Relaxed structures from a DFT study of MeCHO adsorbed on α-cristobalite SiO2(101) with 2.4 OSiMe3 and 2.4 OH per nm²

They can include metastable forms and reference structures, such as a clean host or a free molecule. Learned potentials proposed many of the starting structures, and made any amorphous part.

A slab (C14H52O65Si36), relaxed in r2SCAN+rVV10 with the first 40 atoms held:
167
Lattice="12.8567 0 0 -2.0524 12.6918 0 0 0 33" pbc="T T F"
H 7.08 2.814 5
H 3.353 5.987 5
H -0.375 9.16 5
H 8.755 12.333 5
H 1.73 0.184 5.474
H 10.859 3.357 5.474
H 7.132 6.53 5.474
H 3.405 9.703 5.474
O 5.86 1.102 6.332
O 2.133 4.275 6.332
O 11.262 7.448 6.332
O 7.535 10.621 6.332
Si 6.589 2.542 6.355
Si 2.862 5.715 6.355
Si -0.866 8.888 6.355
Si 8.264 12.061 6.355
Si 2.254 0.294 6.843
O 9.267 0.518 6.773
Si 11.383 3.467 6.843
O 5.539 3.691 6.773
Si 7.656 6.64 6.843
O 1.812 6.864 6.773
Si 3.929 9.813 6.843
O 10.941 10.037 6.773
O 0 2.816 6.898
O 9.129 5.989 6.898
O 5.402 9.162 6.898
O 1.675 12.335 6.898
Si 5.232 0.017 7.345
O 2.383 1.84 7.29
Si 1.505 3.19 7.345
O 11.512 5.013 7.29
Si 10.634 6.363 7.345
O 7.785 8.186 7.29
Si 6.907 9.536 7.345
O 4.058 11.358 7.29
O 7.806 2.577 7.414
O 4.078 5.75 7.414
O 0.351 8.923 7.414
O 9.48 12.096 7.414
Si 9.103 1.724 7.831
Si 5.375 4.891 7.845
Si 1.65 8.066 7.846
O 10.412 2.67 7.866
O 6.682 5.841 7.866
O 2.955 9.018 7.865
Si 10.776 11.235 7.853
O -0.773 12.187 7.866
O 5.271 0.64 8.833
O 1.553 3.807 8.842
O 10.686 6.99 8.838
O 6.92 10.15 8.849
O 8.869 1.134 9.306
O 5.165 4.279 9.322
O 1.453 7.485 9.337
O 10.567 10.646 9.343
O 0.499 1.875 10.249
O 9.566 5.071 10.191
O 2.119 11.409 10.242
Si 4.833 0.193 10.316
Si 1.126 3.362 10.334
Si 10.232 6.541 10.322
O 5.863 8.226 10.252
Si 6.489 9.713 10.349
O 11.091 0.593 10.621
Si 9.597 1.178 10.74
O 7.351 3.735 10.725
Si 5.847 4.321 10.785
O 3.614 6.936 10.777
Si 2.115 7.525 10.811
O -0.13 10.115 10.769
Si -1.641 10.678 10.825
O 3.721 1.217 10.884
O 0.01 4.373 10.916
O 9.134 7.571 10.9
O 5.398 10.744 10.957
Si 8.846 4.068 11.24
O 6.106 0.252 11.3
Si 12.546 0.898 11.257
O 9.684 2.688 11.327
O 2.388 3.418 11.34
O 5.926 5.835 11.345
O 11.491 6.546 11.333
Si 5.114 7.243 11.303
O 7.764 9.759 11.337
Si 1.365 10.432 11.293
O 2.158 9.033 11.404
O -1.575 12.19 11.407
O 8.73 0.258 11.726
Si 3.627 2.511 11.85
O 4.975 3.398 11.781
O 1.23 6.593 11.779
O 10.34 9.751 11.813
Si 5.313 12.091 11.846
Si -0.102 5.686 11.859
Si 8.99 8.858 11.876
O 12.442 1.546 12.739
O 8.871 4.706 12.733
O 5.173 7.94 12.745
H 12.087 2.436 12.819
O 1.376 11.097 12.783
H 8.33 5.487 12.89
H 1.086 12.012 12.861
O 3.39 1.98 13.351
H 7.633 2.291 13.374
O -0.287 5.215 13.386
H 4.414 7.938 13.378
O 8.734 8.358 13.377
O 5.132 11.829 13.427
H 11.095 7.986 13.831
H -0.006 8.175 13.796
H 6.026 1.898 13.976
H 3.241 5.018 14.042
H 6.583 6.234 14.004
C 7.088 1.888 14.229
H 6.132 9.695 14.172
H 3.535 10.105 14.203
H 7.952 12.029 14.242
H 9.967 1.09 14.307
C -0.848 7.815 14.398
H 4.827 4.371 14.481
O 3.204 8.139 14.481
Si 7.691 0.173 14.642
H 0.697 3.233 14.553
C 2.981 9.31 14.732
C 9.559 0.186 14.764
Si 3.096 2.67 14.842
C 3.774 4.403 14.773
Si -0.553 6.024 14.821
Si 7.958 8.133 14.823
C 7.207 6.427 14.88
H 0.923 1.539 14.972
H 10.024 5.078 14.964
H 7.942 5.628 14.988
H 7.25 2.578 15.063
C 6.65 9.42 15.088
C 1.274 2.552 15.18
H 1.25 10.384 15.245
H -0.893 8.434 15.296
H 1.788 6.476 15.502
H 7.089 10.317 15.526
C 10.902 5.091 15.611
H 11.222 4.052 15.743
H 3.707 4.911 15.737
H 6.545 6.369 15.749
C 1.985 9.747 15.743
H 9.897 0.156 15.803
H 5.908 9.034 15.793
C 0.925 5.98 15.948
H 3.696 0.608 16.062
C 3.968 1.664 16.141
H 5.052 1.742 16.084
H 9.682 9.309 16.146
H 3.763 12.221 16.106
H 1.055 2.777 16.226
H 1.213 4.974 16.246
H 9.953 7.564 16.224
C 9.187 8.336 16.208
H 1.501 8.896 16.215
C 4.848 12.252 16.213
H 2.485 10.368 16.491
H 5.199 11.256 16.485
H 10.619 5.475 16.593
H 0.66 6.528 16.86
H 7.127 0.236 17.042
H 3.66 2.005 17.133
H 8.651 8.297 17.161

A slab (C14H52O65Si36), relaxed in r2SCAN+rVV10 with the first 40 atoms held:
167
Lattice="12.8567 0 0 -2.0524 12.6918 0 0 0 33" pbc="T T F"
H 7.08 2.814 5
H 3.353 5.987 5
H -0.375 9.16 5
H 8.755 12.333 5
H 1.73 0.184 5.474
H 10.859 3.357 5.474
H 7.132 6.53 5.474
H 3.405 9.703 5.474
O 5.86 1.102 6.332
O 2.133 4.275 6.332
O 11.262 7.448 6.332
O 7.535 10.621 6.332
Si 6.589 2.542 6.355
Si 2.862 5.715 6.355
Si -0.866 8.888 6.355
Si 8.264 12.061 6.355
Si 2.254 0.294 6.843
O 9.267 0.518 6.773
Si 11.383 3.467 6.843
O 5.539 3.691 6.773
Si 7.656 6.64 6.843
O 1.812 6.864 6.773
Si 3.929 9.813 6.843
O 10.941 10.037 6.773
O 0 2.816 6.898
O 9.129 5.989 6.898
O 5.402 9.162 6.898
O 1.675 12.335 6.898
Si 5.232 0.017 7.345
O 2.383 1.84 7.29
Si 1.505 3.19 7.345
O 11.512 5.013 7.29
Si 10.634 6.363 7.345
O 7.785 8.186 7.29
Si 6.907 9.536 7.345
O 4.058 11.358 7.29
O 7.806 2.577 7.414
O 4.078 5.75 7.414
O 0.351 8.923 7.414
O 9.48 12.096 7.414
Si 9.103 1.722 7.835
Si 5.377 4.893 7.845
Si 1.648 8.067 7.837
O 10.41 2.672 7.867
O 6.682 5.846 7.865
O 2.956 9.015 7.865
Si 10.78 11.234 7.855
O -0.776 12.194 7.866
O 5.265 0.633 8.836
O 10.671 7.011 8.824
O 6.944 10.163 8.84
O 1.513 3.797 8.854
O 8.883 1.123 9.311
O 5.189 4.3 9.333
O 1.426 7.456 9.309
O 10.611 10.632 9.347
O 9.633 5.082 10.232
O 5.85 8.252 10.234
Si 4.823 0.219 10.336
Si 10.255 6.573 10.318
Si 6.494 9.73 10.329
O 2.095 11.446 10.28
O 0.489 1.923 10.365
Si 1.133 3.406 10.377
O 11.1 0.583 10.649
O 3.639 6.899 10.647
O 7.394 3.783 10.719
Si 2.156 7.529 10.745
Si 9.602 1.167 10.751
Si 5.885 4.348 10.79
Si -1.61 10.669 10.837
O 3.745 1.285 10.882
O 9.137 7.581 10.901
O -0.105 10.09 10.856
O 5.392 10.755 10.915
O 0.037 4.426 10.998
Si 5.101 7.234 11.246
O 6.118 0.275 11.299
Si 12.546 0.885 11.31
O 9.699 2.678 11.326
O 2.431 3.486 11.33
Si 8.889 4.074 11.259
O 11.543 6.646 11.281
O 2.274 9.046 11.279
O 7.751 9.764 11.339
Si 1.412 10.422 11.34
O 5.953 5.867 11.36
O -1.558 12.184 11.409
O 8.731 0.254 11.745
O 5.022 3.436 11.792
O 1.288 6.649 11.773
O 10.326 9.773 11.82
Si 5.308 12.088 11.832
Si 3.658 2.567 11.859
Si -0.076 5.789 11.867
Si 8.984 8.869 11.873
O 5.027 7.847 12.748
O 12.404 1.437 12.837
O 8.92 4.671 12.766
O 1.521 10.987 12.835
H 8.442 5.488 12.935
H 4.597 8.7 12.864
H 12.08 2.336 12.955
H 0.783 11.39 13.333
O 3.426 2.096 13.373
O -0.316 5.478 13.427
O 8.711 8.366 13.371
O 5.117 11.695 13.379
H -0.039 8.584 13.484
H 7.59 2.12 13.609
H 5.895 1.751 13.937
H 11.129 8.264 13.885
H 10.704 11.43 13.992
H 3.902 5.086 14.122
C 6.905 1.69 14.345
H 6.821 6.048 14.295
C -0.708 8.205 14.262
H 6.347 9.884 14.308
H 9.778 0.361 14.365
H 0.995 3.792 14.353
H 2.228 6.916 14.54
O -0.302 12.008 14.535
H 5.274 4.124 14.67
C -1.499 11.945 14.722
Si 5.335 12.628 14.743
Si -0.194 6.485 14.754
H 0.88 2.132 14.924
Si 3.217 2.804 14.86
C 4.23 4.369 14.879
Si 8.026 8.127 14.859
H 8.386 5.633 15.036
C 1.394 3.082 15.077
C 7.554 6.338 15.054
H 5.607 8.511 15.118
H -0.618 8.884 15.115
C 6.491 9.149 15.099
H 6.954 2.324 15.235
C 7.146 12.649 15.2
C 1.564 6.609 15.351
H 7.545 11.665 15.446
H 11.993 0.56 15.576
H 10.539 5.644 15.707
H 3.232 11.815 15.709
H 4.192 4.873 15.849
H 1.946 5.68 15.769
C 10.688 12.53 15.915
C 11.575 5.705 16.046
H 7.052 6.223 16.02
H 6.543 9.683 16.05
H 9.602 9.661 15.969
H 9.359 0.611 16.063
H 3.341 0.656 16.055
H 1.156 3.442 16.081
H 1.621 7.377 16.128
C 9.275 8.633 16.146
C 4.268 11.852 16.052
H 4.869 1.531 16.221
C 3.786 1.643 16.194
H 11.915 4.685 16.242
H 10.16 8.002 16.158
H 4.588 10.829 16.25
H 10.135 11.75 16.444
H 0.605 0.311 16.578
H 11.595 6.252 16.991
H 4.295 12.406 16.992
H 8.817 8.597 17.139
H 3.467 2.027 17.168

A slab (C14H52O65Si36), relaxed in r2SCAN+rVV10 with the first 40 atoms held:
167
Lattice="12.8567 0 0 -2.0524 12.6918 0 0 0 33" pbc="T T F"
H 7.08 2.814 5
H 3.353 5.987 5
H -0.375 9.16 5
H 8.755 12.333 5
H 1.73 0.184 5.474
H 10.859 3.357 5.474
H 7.132 6.53 5.474
H 3.405 9.703 5.474
O 5.86 1.102 6.332
O 2.133 4.275 6.332
O 11.262 7.448 6.332
O 7.535 10.621 6.332
Si 6.589 2.542 6.355
Si 2.862 5.715 6.355
Si -0.866 8.888 6.355
Si 8.264 12.061 6.355
Si 2.254 0.294 6.843
O 9.267 0.518 6.773
Si 11.383 3.467 6.843
O 5.539 3.691 6.773
Si 7.656 6.64 6.843
O 1.812 6.864 6.773
Si 3.929 9.813 6.843
O 10.941 10.037 6.773
O 0 2.816 6.898
O 9.129 5.989 6.898
O 5.402 9.162 6.898
O 1.675 12.335 6.898
Si 5.232 0.017 7.345
O 2.383 1.84 7.29
Si 1.505 3.19 7.345
O 11.512 5.013 7.29
Si 10.634 6.363 7.345
O 7.785 8.186 7.29
Si 6.907 9.536 7.345
O 4.058 11.358 7.29
O 7.806 2.577 7.414
O 4.078 5.75 7.414
O 0.351 8.923 7.414
O 9.48 12.096 7.414
Si 9.103 1.722 7.835
Si 5.377 4.893 7.845
Si 1.648 8.067 7.836
O 10.41 2.672 7.867
O 6.682 5.846 7.865
O 2.956 9.015 7.865
Si 10.78 11.235 7.854
O -0.776 12.194 7.866
O 5.266 0.634 8.836
O 10.671 7.013 8.824
O 6.947 10.163 8.839
O 1.513 3.797 8.854
O 8.884 1.122 9.311
O 5.191 4.299 9.332
O 1.427 7.455 9.308
O 10.613 10.632 9.347
O 9.633 5.084 10.231
O 5.851 8.254 10.234
Si 4.825 0.221 10.336
Si 10.256 6.574 10.318
Si 6.496 9.732 10.329
O 2.096 11.449 10.28
O 0.488 1.926 10.366
Si 1.133 3.408 10.378
O 3.641 6.897 10.645
O 11.102 0.58 10.65
O 7.396 3.781 10.72
Si 2.159 7.529 10.742
Si 9.604 1.167 10.75
Si 5.888 4.349 10.789
Si -1.607 10.671 10.836
O 3.748 1.288 10.883
O 9.138 7.583 10.903
O -0.103 10.09 10.855
O 5.395 10.758 10.913
O 0.04 4.428 11.001
Si 5.103 7.234 11.245
O 6.12 0.277 11.299
Si 12.548 0.885 11.31
O 9.704 2.679 11.323
O 2.432 3.486 11.332
Si 8.892 4.074 11.257
O 11.544 6.648 11.281
O 2.279 9.047 11.274
O 7.752 9.765 11.34
Si 1.415 10.422 11.339
O 5.958 5.868 11.357
O -1.554 12.186 11.407
O 8.732 0.257 11.747
O 5.024 3.439 11.792
O 1.29 6.653 11.773
O 10.328 9.775 11.819
Si 5.31 12.089 11.832
Si 3.66 2.569 11.86
Si -0.074 5.793 11.868
Si 8.986 8.871 11.874
O 5.028 7.845 12.747
O 12.406 1.437 12.837
O 8.924 4.67 12.766
O 1.524 10.982 12.835
H 8.452 5.49 12.933
H 4.6 8.699 12.864
H 12.08 2.336 12.955
H 0.79 11.394 13.332
O 3.433 2.1 13.375
O -0.312 5.489 13.43
O 8.716 8.373 13.373
O 5.12 11.691 13.377
H -0.031 8.594 13.456
H 7.604 2.113 13.616
H 5.907 1.749 13.937
H 11.143 8.281 13.885
H 10.716 11.443 13.996
H 3.93 5.091 14.118
C -0.689 8.223 14.248
C 6.914 1.684 14.349
H 6.854 6.036 14.327
H 6.342 9.873 14.323
H 9.783 0.334 14.371
H 1.016 3.814 14.352
H 2.251 6.932 14.497
O -0.289 12.023 14.534
H 5.297 4.121 14.665
Si -0.169 6.508 14.747
C -1.486 11.962 14.723
Si 5.336 12.619 14.745
H 0.891 2.156 14.928
Si 3.232 2.813 14.861
C 4.255 4.373 14.876
Si 8.041 8.131 14.866
H 8.436 5.642 15.041
C 1.411 3.103 15.078
C 7.597 6.337 15.073
H 5.615 8.48 15.113
H -0.585 8.911 15.092
C 6.49 9.131 15.107
H 6.962 2.316 15.24
C 7.146 12.631 15.208
C 1.597 6.633 15.319
H 7.538 11.646 15.462
H 12.005 0.58 15.569
H 1.982 5.707 15.741
H 10.575 5.685 15.741
H 3.226 11.815 15.701
H 4.222 4.877 15.845
C 10.702 12.554 15.912
H 7.112 6.218 16.048
H 9.596 9.698 15.959
C 4.262 11.844 16.047
H 9.361 0.599 16.066
H 3.346 0.668 16.062
H 1.175 3.468 16.081
C 11.615 5.744 16.063
H 1.666 7.408 16.089
H 10.187 8.05 16.149
C 9.29 8.665 16.142
H 6.53 9.654 16.064
H 4.879 1.536 16.222
C 3.797 1.653 16.197
H 4.575 10.817 16.24
H 11.954 4.726 16.267
H 10.15 11.776 16.447
H 0.618 0.339 16.572
H 11.652 6.303 17.001
H 4.29 12.392 16.991
H 8.841 8.624 17.139
H 3.481 2.041 17.17

A slab (C14H52O65Si36), relaxed in r2SCAN+rVV10 with the first 40 atoms held:
167
Lattice="12.8567 0 0 -2.0524 12.6918 0 0 0 33" pbc="T T F"
H 7.08 2.814 5
H 3.353 5.987 5
H -0.375 9.16 5
H 8.755 12.333 5
H 1.73 0.184 5.474
H 10.859 3.357 5.474
H 7.132 6.53 5.474
H 3.405 9.703 5.474
O 5.86 1.102 6.332
O 2.133 4.275 6.332
O 11.262 7.448 6.332
O 7.535 10.621 6.332
Si 6.589 2.542 6.355
Si 2.862 5.715 6.355
Si -0.866 8.888 6.355
Si 8.264 12.061 6.355
Si 2.254 0.294 6.843
O 9.267 0.518 6.773
Si 11.383 3.467 6.843
O 5.539 3.691 6.773
Si 7.656 6.64 6.843
O 1.812 6.864 6.773
Si 3.929 9.813 6.843
O 10.941 10.037 6.773
O 0 2.816 6.898
O 9.129 5.989 6.898
O 5.402 9.162 6.898
O 1.675 12.335 6.898
Si 5.232 0.017 7.345
O 2.383 1.84 7.29
Si 1.505 3.19 7.345
O 11.512 5.013 7.29
Si 10.634 6.363 7.345
O 7.785 8.186 7.29
Si 6.907 9.536 7.345
O 4.058 11.358 7.29
O 7.806 2.577 7.414
O 4.078 5.75 7.414
O 0.351 8.923 7.414
O 9.48 12.096 7.414
Si 9.103 1.723 7.832
Si 5.377 4.891 7.849
Si 1.648 8.067 7.84
O 10.411 2.67 7.867
O 6.681 5.846 7.866
O 2.956 9.015 7.866
Si 10.779 11.235 7.853
O -0.775 12.192 7.866
O 5.277 0.652 8.827
O 1.536 3.811 8.842
O 10.67 6.995 8.832
O 6.929 10.147 8.851
O 8.867 1.118 9.302
O 5.193 4.295 9.339
O 1.419 7.48 9.322
O 10.603 10.633 9.344
O 9.566 5.096 10.234
O 2.104 11.428 10.21
Si 4.825 0.207 10.308
O 0.444 1.915 10.267
Si 1.099 3.391 10.34
Si 10.228 6.57 10.326
O 5.849 8.246 10.277
Si 6.496 9.726 10.352
O 11.075 0.564 10.643
Si 9.585 1.17 10.741
O 3.612 6.924 10.677
O 7.355 3.771 10.802
Si 5.843 4.335 10.819
Si 2.121 7.528 10.772
O -0.107 10.117 10.842
Si -1.618 10.687 10.832
O 3.713 1.234 10.869
O 0.004 4.422 10.928
O 9.134 7.609 10.896
O 5.394 10.748 10.951
O 6.09 0.252 11.302
Si 12.529 0.901 11.264
O 9.701 2.686 11.294
O 2.37 3.432 11.334
Si 8.871 4.073 11.281
O 11.505 6.614 11.309
Si 5.076 7.241 11.284
O 2.223 9.041 11.343
Si 1.414 10.439 11.296
O 5.892 5.85 11.396
O 7.757 9.774 11.357
O -1.556 12.211 11.381
O 8.704 0.275 11.738
Si 3.601 2.518 11.847
O 4.952 3.406 11.79
O 1.248 6.629 11.778
O 10.337 9.788 11.825
Si -0.104 5.745 11.857
Si 8.995 8.88 11.893
Si 5.298 12.092 11.854
O 12.436 1.501 12.77
O 8.969 4.647 12.792
O 5.007 7.849 12.787
O 1.53 11.07 12.786
H 12.039 2.369 12.898
H 4.601 8.712 12.914
H 1.271 11.987 12.927
H 8.407 5.384 13.047
O 3.337 1.976 13.339
O -0.315 5.327 13.392
O 8.754 8.378 13.393
O 5.11 11.755 13.411
H 7.392 2.194 13.488
H -0.13 8.39 13.719
H 6.653 6.131 13.834
H 5.747 1.733 13.922
H 11.009 8.026 13.93
H -0.761 10.806 13.924
H 9.704 11.711 13.973
H 3.629 4.976 14.141
H -0.808 12.552 14.054
H 9.739 0.714 14.226
H 6.386 9.886 14.162
C 6.776 1.756 14.279
H 0.813 3.501 14.422
C -0.868 7.953 14.399
H 5.079 4.093 14.616
C -1.035 11.627 14.591
Si 7.421 0.067 14.729
Si -0.356 6.213 14.809
C 7.2 6.344 14.755
Si 7.942 8.058 14.812
Si 3.105 2.65 14.853
C 4.031 4.266 14.869
H 7.93 5.555 14.949
H 2.05 6.771 14.851
C 10.359 11.553 14.857
C 9.23 0.272 15.087
H 0.781 1.868 15.091
H 6.83 2.434 15.135
C 1.282 2.836 15.147
C 6.62 9.334 15.071
H -0.883 8.568 15.303
H 5.696 8.873 15.426
H 7.699 12.048 15.36
H 10.347 5.194 15.464
H -0.466 11.55 15.516
H 6.461 6.282 15.559
C 1.337 6.353 15.567
H 3.997 4.746 15.849
H 6.952 10.053 15.822
H 9.35 0.967 15.924
C 11.342 5.261 15.909
H 1.737 5.41 15.933
O 9.876 11.328 15.942
H 3.424 11.751 15.871
H 3.417 0.46 15.955
H 11.715 4.241 16.024
C 3.765 1.479 16.135
H 1.106 3.239 16.147
C 4.457 11.97 16.145
H 4.852 1.461 16.175
H 9.903 7.375 16.186
C 9.11 8.116 16.252
H 1.284 7.045 16.413
H 9.555 9.103 16.379
H 4.934 11.032 16.428
H 11.249 5.698 16.905
H 4.443 12.617 17.025
H 3.397 1.778 17.12
H 8.53 7.898 17.154

A slab (C14H52O65Si36), relaxed in r2SCAN+rVV10 with the first 40 atoms held:
167
Lattice="12.8567 0 0 -2.0524 12.6918 0 0 0 33" pbc="T T F"
H 7.08 2.814 5
H 3.353 5.987 5
H -0.375 9.16 5
H 8.755 12.333 5
H 1.73 0.184 5.474
H 10.859 3.357 5.474
H 7.132 6.53 5.474
H 3.405 9.703 5.474
O 5.86 1.102 6.332
O 2.133 4.275 6.332
O 11.262 7.448 6.332
O 7.535 10.621 6.332
Si 6.589 2.542 6.355
Si 2.862 5.715 6.355
Si -0.866 8.888 6.355
Si 8.264 12.061 6.355
Si 2.254 0.294 6.843
O 9.267 0.518 6.773
Si 11.383 3.467 6.843
O 5.539 3.691 6.773
Si 7.656 6.64 6.843
O 1.812 6.864 6.773
Si 3.929 9.813 6.843
O 10.941 10.037 6.773
O 0 2.816 6.898
O 9.129 5.989 6.898
O 5.402 9.162 6.898
O 1.675 12.335 6.898
Si 5.232 0.017 7.345
O 2.383 1.84 7.29
Si 1.505 3.19 7.345
O 11.512 5.013 7.29
Si 10.634 6.363 7.345
O 7.785 8.186 7.29
Si 6.907 9.536 7.345
O 4.058 11.358 7.29
O 7.806 2.577 7.414
O 4.078 5.75 7.414
O 0.351 8.923 7.414
O 9.48 12.096 7.414
Si 9.104 1.723 7.836
Si 5.376 4.89 7.849
Si 1.649 8.069 7.834
O 10.411 2.672 7.866
O 6.681 5.844 7.866
O 2.957 9.015 7.866
Si 10.778 11.236 7.852
O -0.773 12.19 7.865
O 5.297 0.638 8.833
O 10.681 6.989 8.835
O 1.516 3.805 8.851
O 6.918 10.147 8.85
O 8.892 1.127 9.313
O 5.179 4.291 9.335
O 1.423 7.473 9.31
O 10.587 10.643 9.343
O 9.628 5.049 10.231
O 2.16 11.375 10.197
Si 4.861 0.162 10.31
O 0.508 1.864 10.276
Si 10.274 6.53 10.327
O 5.929 8.195 10.285
Si 1.135 3.351 10.358
Si 6.531 9.693 10.354
O 3.658 6.93 10.611
O 11.108 0.584 10.664
O 7.379 3.763 10.721
Si 2.158 7.5 10.742
O -0.086 10.099 10.745
Si 9.604 1.153 10.758
Si 5.861 4.3 10.802
Si -1.595 10.664 10.815
O 3.739 1.175 10.872
O 9.171 7.544 10.927
O 0.032 4.331 11.028
O 5.413 10.672 11.001
O 6.129 0.2 11.304
Si 12.572 0.876 11.285
O 2.435 3.4 11.313
Si 8.871 4.06 11.27
O 11.566 6.566 11.29
Si 5.108 7.205 11.27
O 7.824 9.761 11.312
Si 1.418 10.401 11.261
O 9.668 2.656 11.361
O 5.894 5.801 11.414
O 2.221 9 11.351
O -1.535 12.172 11.406
O 8.746 0.2 11.721
O 1.322 6.547 11.726
Si 3.647 2.469 11.84
O 5.013 3.33 11.772
O 10.392 9.733 11.803
Si -0.051 5.711 11.877
Si 9.038 8.854 11.873
Si 5.328 12.04 11.871
O 12.5 1.498 12.784
O 8.888 4.685 12.767
O 4.993 7.814 12.769
O 1.464 11.038 12.751
H 12.104 2.37 12.882
H 8.509 5.559 12.902
H 4.632 8.7 12.872
H 1.089 11.914 12.888
O 3.381 1.943 13.326
H 0.064 8.53 13.277
H 7.89 2.119 13.43
O 8.751 8.368 13.368
O 5.149 11.731 13.439
O -0.239 5.44 13.454
H 11.293 8.233 13.877
H 6.224 1.919 14.004
H 3.994 4.624 14.117
C -0.509 8.207 14.15
H 7.997 12.609 14.129
H 2.47 6.831 14.182
C 7.275 1.784 14.267
H 5.703 4.269 14.394
H 6.391 9.851 14.463
H 1.391 3.769 14.579
Si 7.644 0.021 14.728
Si 0.059 6.524 14.7
H 7.336 5.999 14.843
Si 2.994 1.904 14.926
C 4.798 4.67 14.854
Si 8.263 8.283 14.949
H -0.341 8.954 14.93
H -0.133 12.39 14.873
H 0.575 2.266 14.984
H 5.799 8.296 15.032
H 7.49 2.448 15.107
H 4.956 5.724 15.093
C 1.879 6.626 15.076
C 7.42 12.529 15.053
C 1.446 2.883 15.213
H 9.071 5.925 15.151
C 6.579 9.045 15.173
H 1.602 12.21 15.161
C 2.78 0.127 15.396
C 8.159 6.476 15.382
H 2.263 5.716 15.537
H 7.671 11.581 15.531
H 9.787 10.135 15.587
H 9.807 0.639 15.717
O 4.242 2.499 15.805
H 2.05 7.448 15.779
C 9.517 9.164 16.009
C 4.453 3.884 16.107
H 10.928 5.879 16.054
H 10.434 8.585 16.123
C -0.848 5.892 16.195
H 6.481 9.457 16.18
C 4.59 12.18 16.201
H 3.587 12.609 16.169
H 1.371 3.2 16.256
H 4.502 11.093 16.252
H -0.531 4.872 16.427
H 7.952 6.349 16.448
H 2.589 0.039 16.467
H 3.524 4.283 16.538
H 6.487 3.605 16.755
H 9.106 9.337 17.007
H -0.631 6.515 17.065
H 5.062 12.525 17.125
C 5.541 3.968 17.159
H 5.677 5.003 17.479
H 5.279 3.363 18.027

A slab (C14H52O65Si36), relaxed in r2SCAN+rVV10 with the first 40 atoms held:
167
Lattice="12.8567 0 0 -2.0524 12.6918 0 0 0 33" pbc="T T F"
H 7.08 2.814 5
H 3.353 5.987 5
H -0.375 9.16 5
H 8.755 12.333 5
H 1.73 0.184 5.474
H 10.859 3.357 5.474
H 7.132 6.53 5.474
H 3.405 9.703 5.474
O 5.86 1.102 6.332
O 2.133 4.275 6.332
O 11.262 7.448 6.332
O 7.535 10.621 6.332
Si 6.589 2.542 6.355
Si 2.862 5.715 6.355
Si -0.866 8.888 6.355
Si 8.264 12.061 6.355
Si 2.254 0.294 6.843
O 9.267 0.518 6.773
Si 11.383 3.467 6.843
O 5.539 3.691 6.773
Si 7.656 6.64 6.843
O 1.812 6.864 6.773
Si 3.929 9.813 6.843
O 10.941 10.037 6.773
O 0 2.816 6.898
O 9.129 5.989 6.898
O 5.402 9.162 6.898
O 1.675 12.335 6.898
Si 5.232 0.017 7.345
O 2.383 1.84 7.29
Si 1.505 3.19 7.345
O 11.512 5.013 7.29
Si 10.634 6.363 7.345
O 7.785 8.186 7.29
Si 6.907 9.536 7.345
O 4.058 11.358 7.29
O 7.806 2.577 7.414
O 4.078 5.75 7.414
O 0.351 8.923 7.414
O 9.48 12.096 7.414
Si 9.101 1.721 7.839
Si 1.647 8.071 7.834
O 10.41 2.669 7.867
Si 5.378 4.89 7.856
O 6.681 5.846 7.865
O 2.958 9.014 7.866
Si 10.778 11.237 7.851
O -0.773 12.191 7.865
O 5.291 0.641 8.834
O 1.509 3.818 8.844
O 10.665 6.968 8.84
O 6.976 10.153 8.84
O 8.859 1.125 9.314
O 1.394 7.506 9.319
O 10.584 10.652 9.344
O 5.204 4.303 9.353
O 2.051 11.458 10.216
Si 4.796 0.225 10.31
O 0.359 1.965 10.27
Si 1.047 3.424 10.343
Si 10.21 6.607 10.344
O 5.856 8.261 10.251
Si 6.49 9.745 10.322
O 9.522 5.147 10.36
O 3.601 6.976 10.627
O 11.026 0.562 10.704
Si 9.54 1.187 10.774
O 3.699 1.29 10.822
Si 2.111 7.571 10.758
O 9.133 7.704 10.833
O -0.143 10.126 10.831
Si -1.636 10.735 10.829
O 5.363 10.793 10.814
O 7.324 3.802 10.893
Si 5.815 4.365 10.853
O -0.03 4.471 10.945
Si 12.491 0.929 11.283
O 9.658 2.702 11.323
O 2.316 3.449 11.339
O 11.492 6.682 11.322
Si 5.055 7.28 11.26
O 2.196 9.079 11.35
Si 1.366 10.467 11.302
O 6.03 0.241 11.351
Si 8.837 4.099 11.393
O 5.847 5.885 11.411
O 7.702 9.813 11.387
O -1.546 12.264 11.357
O 8.633 0.3 11.768
Si 3.559 2.543 11.834
O 4.897 3.45 11.818
O 1.255 6.656 11.76
O 10.294 9.878 11.832
Si 5.26 12.061 11.813
Si -0.116 5.807 11.858
Si 8.98 8.941 11.86
O 4.94 7.925 12.744
O 12.417 1.527 12.789
H 4.588 8.817 12.832
O 1.442 11.114 12.791
H 11.98 2.376 12.914
O 8.958 4.571 12.926
H 1.104 12.008 12.915
O 3.285 1.953 13.306
O 8.781 8.379 13.345
O 5.099 11.52 13.32
H 8.568 5.344 13.36
O -0.304 5.47 13.421
H 0.194 8.575 13.411
H 11.346 8.341 13.793
H 7.371 1.943 13.861
H 5.693 1.403 13.972
C -0.499 8.242 14.186
H 0.871 3.637 14.383
H 2.372 6.73 14.443
H 6.415 9.699 14.387
H 9.647 0.178 14.521
C 6.66 1.383 14.476
H 3.9 4.766 14.468
Si -0.078 6.507 14.714
Si 5.206 12.339 14.769
Si 3.021 2.478 14.864
Si 8.249 8.139 14.868
H 0.614 2.008 15.009
H 5.177 3.666 14.976
O 8.208 6.488 15.002
H 5.783 8.165 14.964
H -0.391 8.938 15.022
C 1.231 2.903 15.105
C 4.136 3.943 15.147
C 6.577 8.896 15.106
H 7.445 3.989 15.329
C 1.697 6.508 15.273
C 6.983 12.446 15.322
H 6.561 1.914 15.426
H 9.188 4.107 15.545
H 3.109 11.328 15.559
H 7.415 11.488 15.608
H 2.893 0.163 15.71
H 1.999 5.563 15.719
H 10.625 5.895 15.683
H 9.606 9.923 15.868
C 3.422 1.071 16.012
C 8.227 4.327 16.009
C 11.654 5.86 16.042
H 1.834 7.292 16.024
C 4.124 11.4 15.955
H 4.485 0.843 16.053
H 1.084 3.312 16.108
H 10.409 8.368 16.087
C 9.441 8.865 16.093
H 6.492 9.317 16.11
H 4.496 10.385 16.095
H 9.114 0.426 16.182
H 4.046 4.321 16.169
H 5.914 5.888 16.23
H 11.894 4.819 16.272
C 8.066 5.808 16.269
H 8.148 3.768 16.943
C 6.729 6.122 16.918
H 8.875 6.152 16.927
H 4.073 11.88 16.935
H 3.091 1.317 17.025
H 11.721 6.439 16.966
H 9.033 8.808 17.106
H 6.648 7.171 17.205
H 6.607 5.518 17.819
